Relaxed surfaces of RbHg4Ga3In2S6Se6 (P1)

Miller indices refer to the conventional cell with roughly a = 9.0 Å, b = 9.0 Å, c = 9.0 Å, alpha = 107.5°, beta = 107.4°, gamma = 107.7°. A slab's termination, or an adsorbate's site, needn't be the most stable one. Unless it was free, the lattice is the bulk crystal's, which may come from another functional.

A (010) slab (6 Ga, 8 Hg, 4 In, 2 Rb, 12 S and 12 Se atoms), relaxed in r2SCAN with the first 19 atoms held:
44
Lattice="8.9601 0 0 2.6658 8.5442 0 0 0 31.2372" pbc="T T F"
Ga 6.264 5.443 12.788
Se 10.828 6.798 12.799
In 8.907 8.45 13.348
S 1.794 1.251 13.4
S 4.422 4.52 13.723
Hg 8.764 2.815 13.863
Se 6.977 7.059 14.491
S 7.115 1.338 15.141
Hg 5.236 2.971 15.575
Se 9.904 4.543 15.662
Rb 3.471 7.488 16.153
Ga 8.053 5.888 16.412
S 3.204 1.745 16.603
Se 6.116 4.854 17.375
Ga 1.761 3.212 17.54
S 8.899 7.561 17.685
Hg 4.301 0.49 18.509
Se 8.969 1.791 18.498
Se 2.739 4.876 18.96
Se 3.769 0.891 7.946
S 8.513 6.488 8.747
Rb 6.297 3.658 8.921
Ga 2.126 2.003 9.158
Se 8.983 1.07 9.485
Ga 7.191 7.981 9.713
S 2.731 3.97 9.99
Hg 9.702 5.574 10.661
Se 5.389 6.679 10.83
Se 5.462 1.108 11.24
In 3.527 8.4 11.587
S 7.819 4.089 11.94
Hg 3.43 2.742 12.148
In 7.112 3.44 19.314
S 4.839 7.855 19.552
Hg 9.568 6.359 19.767
Se 5.424 1.874 20.516
Ga 0.783 0.813 20.614
Hg 6.017 6.286 20.924
In 3.409 3.414 21.072
S 7.996 4.917 21.163
S 10.524 8.259 21.479
Se 1.572 2.183 22.324
Hg 2.916 6.602 22.395
S 4.469 4.932 22.811

A (1-10) slab (6 Ga, 8 Hg, 4 In, 2 Rb, 12 S and 12 Se atoms), relaxed in r2SCAN with the first 17 atoms held:
44
Lattice="8.9504 0 0 -3.588 9.1079 0 0 0 29.8864" pbc="T T F"
Ga 7.159 3.631 12.469
Se 6.132 5.847 12.472
S 1.892 0.943 12.875
Hg -0.83 7.675 12.944
Rb 2.568 4.614 13.511
Se 3.704 8.159 14.173
S -0.821 3.459 14.504
Hg 0.051 1.089 14.693
S 0.071 6.81 15.193
Se 4.295 1.819 15.663
In 1.7 8.54 15.784
S 5.118 5.719 16.321
Hg 6.354 3.492 16.385
Hg -1.848 7.308 16.764
S 0.882 0.573 17.066
Se 1.934 4.174 17.337
Ga 2.73 1.815 17.481
S 6.19 2.066 7.864
Se -1.959 6.313 8.499
In 7.418 3.826 8.84
S 2.32 1.252 8.995
Hg 4.366 3.108 9.111
Hg -0.202 8.35 9.705
S 3.414 5.152 9.937
Se 4.586 8.727 10.085
Ga 5.279 6.337 10.235
Ga 0.937 1.19 10.826
Se 0.093 3.511 10.869
S 1.139 7.192 11.306
In 2.741 9.015 11.919
Se 5.298 2.237 11.985
Ga 3.65 5.782 18.067
Se 2.793 8.094 18.104
S 7.405 2.583 18.597
In 0.145 4.31 19.284
Se -0.864 6.741 19.335
Se 3.532 1.397 19.705
Hg 5.526 3.605 19.677
Ga 0.955 8.313 19.735
S 4.276 5.544 20.213
Rb 5.345 8.985 20.438
Se 0.751 3.581 21.668
S 1.969 8.197 21.753
Hg 1.604 5.873 21.876

A (01-1) slab (6 Ga, 8 Hg, 4 In, 2 Rb, 12 S and 12 Se atoms), relaxed in r2SCAN with the first 18 atoms held:
44
Lattice="8.9601 0 0 3.5563 9.1204 0 0 0 30.3723" pbc="T T F"
Se 10.901 6.551 12.375
Se 6.42 1.056 12.754
Ga 7.237 3.354 12.877
Ga 6.336 7.266 13.527
Se 5.485 4.923 13.568
S 4.495 8.548 13.809
Hg 1.752 1.821 14.13
S 8.68 3.345 14.618
Hg 9.777 5.627 14.662
Hg 5.28 0.457 15.175
S 7.833 7.255 15.197
S 3.631 2.326 15.743
Hg 3.455 8.148 16.136
S 2.75 5.716 16.348
S 7.27 0.9 16.745
Rb 6.282 4.46 17.227
In 2.758 1.574 17.91
Se 5.549 8.227 17.937
S 9.431 6.436 8.241
Hg 2.639 5.82 8.642
S 5.558 0.904 9.037
Hg 5.51 3.241 9.168
S 4.802 5.516 9.526
Rb 8.942 0.211 10.589
Se 8.061 3.684 10.659
In 8.941 6.096 10.664
Ga 4.671 0.879 11.141
Se 7.053 7.835 11.226
Se 2.743 2.351 11.413
In 3.648 4.721 11.794
Se 9.763 3.287 18.406
Ga 10.916 5.47 18.501
Se 9.023 6.973 18.636
In 6.397 0.273 18.995
Se 4.617 1.992 19.624
Se 3.714 5.568 20.046
Ga 4.45 7.812 20.078
Hg 7.674 6.108 20.686
Se 8.26 0.388 20.818
Ga 9.092 2.813 20.794
S 7.17 3.832 21.186
Hg 2.672 0.994 21.83
S 6.045 7.746 21.762
S 1.804 3.127 22.223

A (100) slab (6 Ga, 8 Hg, 4 In, 2 Rb, 12 S and 12 Se atoms), relaxed in r2SCAN with the first 19 atoms held:
44
Lattice="8.9504 0 0 2.6937 8.5578 0 0 0 31.2037" pbc="T T F"
S 10.942 6.927 12.731
Ga 6.318 5.583 12.867
Hg 6.346 0.013 13.199
Se 1.929 1.312 13.445
S 4.469 4.57 13.698
In 8.876 2.878 13.98
Se 7.051 7.198 14.496
S 7.247 1.456 15.13
Hg 5.328 3.051 15.545
Se 9.957 4.611 15.659
Rb 3.487 7.421 16.092
Ga 8.078 6.015 16.37
S 3.343 1.83 16.654
Se 6.198 4.925 17.379
Ga 1.914 3.315 17.585
S 9.049 7.646 17.599
Se 9.109 1.867 18.503
Hg 4.58 0.697 18.573
S 2.811 4.927 18.86
Se 3.747 0.881 7.911
S 8.578 6.562 8.795
Rb 6.235 3.63 8.889
Ga 2.161 2.059 9.134
Se 9 1.142 9.508
Ga 7.287 8.119 9.738
S 2.8 4.042 9.904
Hg 9.904 5.926 10.695
Se 5.503 6.746 10.845
S 5.465 1.134 11.168
In 3.584 8.4 11.551
Se 7.957 4.122 11.95
Hg 3.679 2.828 11.971
In 7.186 3.457 19.248
Hg 9.78 6.398 19.608
Se 5.084 7.871 19.621
S 5.556 2.079 20.454
Ga 0.821 0.923 20.687
Hg 3.382 3.347 20.859
Se 8.217 4.943 21.229
In 6.017 6.197 21.263
S 10.551 8.327 21.403
Se 1.625 2.296 22.373
Hg 2.942 6.714 22.408
S 4.606 5.187 22.977
